Relaxed point defects in KBiTeS (F-43m)

Each is one defect in a periodic cell, named by the atoms that it adds and removes. Nearby atoms may have rearranged, and its site needn't be the most stable one. Unless it was free, the lattice is the bulk crystal's, which may come from another functional.

One Te vacancy (Bi16K16S16Te15), relaxed in r2SCAN+rVV10:
63
Lattice="0 12.5465 0 -12.5465 0 0 -12.5465 12.5465 12.5465" pbc="T T T"
S -4.842 11.221 1.329
S -11.146 4.868 1.399
Bi -7.738 11.072 1.413
S -7.662 13.892 1.402
Bi -4.778 13.971 1.449
S -13.89 7.632 1.456
Bi -11.017 7.725 1.529
K -1.705 10.805 1.526
Te -1.647 1.625 1.573
Bi -14.036 4.773 1.615
Te -7.872 7.876 1.645
Te -4.63 4.699 1.677
Te -10.888 10.889 1.657
K -10.821 14.258 1.724
K -7.991 4.506 1.773
K -4.511 8.062 1.768
K -17.037 10.829 4.498
Te -14.142 4.672 4.628
K -14.252 8.063 4.625
Te -17.159 14.178 4.631
K -7.98 14.223 4.565
K -10.772 17.052 4.554
Bi -4.784 4.769 4.737
Bi -7.8 7.84 4.746
Te -10.9 7.876 4.673
Te -7.872 10.878 4.673
S -13.887 11.213 4.706
Bi -11.132 11.072 4.808
Bi -14.02 13.932 4.785
S -17.415 7.667 4.918
S -11.143 13.892 4.883
S -7.614 17.375 4.931
S -13.952 13.987 7.626
S -11.216 11.221 7.703
S -17.378 17.527 7.713
S -20.173 20.214 7.676
Bi -17.393 20.218 7.698
Bi -11.096 13.971 7.767
Bi -7.809 17.315 7.761
Te -17.193 11.032 7.899
Te -20.461 14.178 7.933
Te -10.868 17.246 7.915
Te -14.155 8.042 8.028
K -10.777 8.062 8.034
K -17.101 14.41 7.991
K -14.225 17.183 7.972
K -20.594 10.829 8.055
Bi -14.25 11.1 8.203
Bi -16.889 11.1 10.841
K -14.328 14.275 10.764
K -20.467 20.609 10.839
K -11.019 23.352 10.84
Te -10.972 14.171 10.898
Te -20.464 17.218 10.949
K -17.12 17.183 10.867
Te -17.063 20.589 10.936
Bi -20.307 13.932 11.071
S -17.466 13.987 11.14
Bi -23.477 17.32 11.056
S -13.967 17.535 11.124
Bi -13.972 20.127 11.12
S -20.385 11.213 11.204
S -23.635 20.178 11.202
